Relaxed structures: RbLi2ScSb2

In RbLi2ScSb2, every Sb atom was replaced by P or As. Each began in the structure of RbLi2ScSb2, and the atoms and the lattice relaxed within its symmetry.

RbLi2ScSb2 (P-3m1), relaxed in PBEsol (VASP):
{"group": "P-3m1", "cell": {"a": 4.604, "c": 8.596}, "sites": [["Li", "2d", "1/3", "2/3", 0.3321], ["Rb", "1a", 0, 0, 0], ["Sb", "2d", "1/3", "2/3", 0.6843], ["Sc", "1b", 0, 0, 0.5]]}

RbLi2ScSb2 (P-3m1), relaxed in r2SCAN (VASP):
{"group": "P-3m1", "cell": {"a": 4.636, "c": 8.764}, "sites": [["Li", "2d", "1/3", "2/3", 0.3373], ["Rb", "1a", 0, 0, 0], ["Sb", "2d", "1/3", "2/3", 0.6852], ["Sc", "1b", 0, 0, 0.5]]}

RbLi2ScSb2 (P-3m1), relaxed in SG4 (VASP):
{"group": "P-3m1", "cell": {"a": 4.606, "c": 8.596}, "sites": [["Li", "2d", "1/3", "2/3", 0.3316], ["Rb", "1a", 0, 0, 0], ["Sb", "2d", "1/3", "2/3", 0.6835], ["Sc", "1b", 0, 0, 0.5]]}

RbLi2ScSb2 (P-3m1), relaxed in AM05 (ABINIT):
{"group": "P-3m1", "cell": {"a": 4.614, "c": 8.686}, "sites": [["Li", "2d", "1/3", "2/3", 0.3377], ["Rb", "1a", 0, 0, 0], ["Sb", "2d", "1/3", "2/3", 0.6827], ["Sc", "1b", 0, 0, 0.5]]}

RbLi2ScSb2 (P-3m1), relaxed in LDA (SIESTA):
{"group": "P-3m1", "cell": {"a": 4.555, "c": 8.401}, "sites": [["Li", "2d", "1/3", "2/3", 0.3346], ["Rb", "1a", 0, 0, 0], ["Sb", "2d", "1/3", "2/3", 0.6887], ["Sc", "1b", 0, 0, 0.5]]}

RbLi2ScP2 (P-3m1), relaxed in HSE06 (VASP):
{"group": "P-3m1", "cell": {"a": 4.134, "c": 8.392}, "sites": [["Li", "2d", "1/3", "2/3", 0.3042], ["P", "2d", "1/3", "2/3", 0.6752], ["Rb", "1a", 0, 0, 0], ["Sc", "1b", 0, 0, 0.5]]}

RbLi2ScP2 (P-3m1), relaxed in PBEsol (VASP):
{"group": "P-3m1", "cell": {"a": 4.133, "c": 8.222}, "sites": [["Li", "2d", "1/3", "2/3", 0.307], ["P", "2d", "1/3", "2/3", 0.674], ["Rb", "1a", 0, 0, 0], ["Sc", "1b", 0, 0, 0.5]]}

RbLi2ScP2 (P-3m1), relaxed in r2SCAN (VASP):
{"group": "P-3m1", "cell": {"a": 4.151, "c": 8.384}, "sites": [["Li", "2d", "1/3", "2/3", 0.3053], ["P", "2d", "1/3", "2/3", 0.6755], ["Rb", "1a", 0, 0, 0], ["Sc", "1b", 0, 0, 0.5]]}

RbLi2ScP2 (P-3m1), relaxed in SG4 (VASP):
{"group": "P-3m1", "cell": {"a": 4.131, "c": 8.214}, "sites": [["Li", "2d", "1/3", "2/3", 0.3078], ["P", "2d", "1/3", "2/3", 0.6733], ["Rb", "1a", 0, 0, 0], ["Sc", "1b", 0, 0, 0.5]]}

RbLi2ScP2 (P-3m1), relaxed in AM05 (ABINIT):
{"group": "P-3m1", "cell": {"a": 4.151, "c": 8.268}, "sites": [["Li", "2d", "1/3", "2/3", 0.3127], ["P", "2d", "1/3", "2/3", 0.6721], ["Rb", "1a", 0, 0, 0], ["Sc", "1b", 0, 0, 0.5]]}

RbLi2ScP2 (P-3m1), relaxed in LDA (SIESTA):
{"group": "P-3m1", "cell": {"a": 4.103, "c": 8.04}, "sites": [["Li", "2d", "1/3", "2/3", 0.3057], ["P", "2d", "1/3", "2/3", 0.676], ["Rb", "1a", 0, 0, 0], ["Sc", "1b", 0, 0, 0.5]]}

RbLi2ScAs2 (P-3m1), relaxed in PBEsol (VASP):
{"group": "P-3m1", "cell": {"a": 4.272, "c": 8.34}, "sites": [["As", "2d", "1/3", "2/3", 0.6767], ["Li", "2d", "1/3", "2/3", 0.3126], ["Rb", "1a", 0, 0, 0], ["Sc", "1b", 0, 0, 0.5]]}

RbLi2ScAs2 (P-3m1), relaxed in r2SCAN (VASP):
{"group": "P-3m1", "cell": {"a": 4.286, "c": 8.487}, "sites": [["As", "2d", "1/3", "2/3", 0.6781], ["Li", "2d", "1/3", "2/3", 0.3133], ["Rb", "1a", 0, 0, 0], ["Sc", "1b", 0, 0, 0.5]]}

RbLi2ScAs2 (P-3m1), relaxed in SG4 (VASP):
{"group": "P-3m1", "cell": {"a": 4.274, "c": 8.336}, "sites": [["As", "2d", "1/3", "2/3", 0.6759], ["Li", "2d", "1/3", "2/3", 0.3136], ["Rb", "1a", 0, 0, 0], ["Sc", "1b", 0, 0, 0.5]]}

RbLi2ScAs2 (P-3m1), relaxed in AM05 (ABINIT):
{"group": "P-3m1", "cell": {"a": 4.289, "c": 8.389}, "sites": [["As", "2d", "1/3", "2/3", 0.6747], ["Li", "2d", "1/3", "2/3", 0.3191], ["Rb", "1a", 0, 0, 0], ["Sc", "1b", 0, 0, 0.5]]}

RbLi2ScAs2 (P-3m1), relaxed in LDA (SIESTA):
{"group": "P-3m1", "cell": {"a": 4.232, "c": 8.15}, "sites": [["As", "2d", "1/3", "2/3", 0.6793], ["Li", "2d", "1/3", "2/3", 0.311], ["Rb", "1a", 0, 0, 0], ["Sc", "1b", 0, 0, 0.5]]}

RbLi2ScAs2 (P-3m1), held on the lattice of RbLi2ScSb2, relaxed in HSE06 (VASP):
{"group": "P-3m1", "cell": {"a": 4.616, "c": 8.785}, "sites": [["As", "2d", "1/3", "2/3", 0.6628], ["Li", "2d", "1/3", "2/3", 0.3418], ["Rb", "1a", 0, 0, 0], ["Sc", "1b", 0, 0, 0.5]]}

RbLi2ScAs2 (P-3m1), held on the lattice of RbLi2ScSb2, relaxed in PBEsol (VASP):
{"group": "P-3m1", "cell": {"a": 4.604, "c": 8.596}, "sites": [["As", "2d", "1/3", "2/3", 0.6628], ["Li", "2d", "1/3", "2/3", 0.3382], ["Rb", "1a", 0, 0, 0], ["Sc", "1b", 0, 0, 0.5]]}

RbLi2ScAs2 (P-3m1), held on the lattice of RbLi2ScSb2, relaxed in r2SCAN (VASP):
{"group": "P-3m1", "cell": {"a": 4.633, "c": 8.768}, "sites": [["As", "2d", "1/3", "2/3", 0.6641], ["Li", "2d", "1/3", "2/3", 0.3437], ["Rb", "1a", 0, 0, 0], ["Sc", "1b", 0, 0, 0.5]]}

RbLi2ScAs2 (P-3m1), held on the lattice of RbLi2ScSb2, relaxed in SG4 (VASP):
{"group": "P-3m1", "cell": {"a": 4.606, "c": 8.595}, "sites": [["As", "2d", "1/3", "2/3", 0.6617], ["Li", "2d", "1/3", "2/3", 0.3384], ["Rb", "1a", 0, 0, 0], ["Sc", "1b", 0, 0, 0.5]]}

RbLi2ScAs2 (P-3m1), held on the lattice of RbLi2ScSb2, relaxed in AM05 (ABINIT):
{"group": "P-3m1", "cell": {"a": 4.614, "c": 8.685}, "sites": [["As", "2d", "1/3", "2/3", 0.6617], ["Li", "2d", "1/3", "2/3", 0.342], ["Rb", "1a", 0, 0, 0], ["Sc", "1b", 0, 0, 0.5]]}

RbLi2ScAs2 (P-3m1), held on the lattice of RbLi2ScSb2, relaxed in LDA (SIESTA):
{"group": "P-3m1", "cell": {"a": 4.555, "c": 8.4}, "sites": [["As", "2d", "1/3", "2/3", 0.6665], ["Li", "2d", "1/3", "2/3", 0.3359], ["Rb", "1a", 0, 0, 0], ["Sc", "1b", 0, 0, 0.5]]}
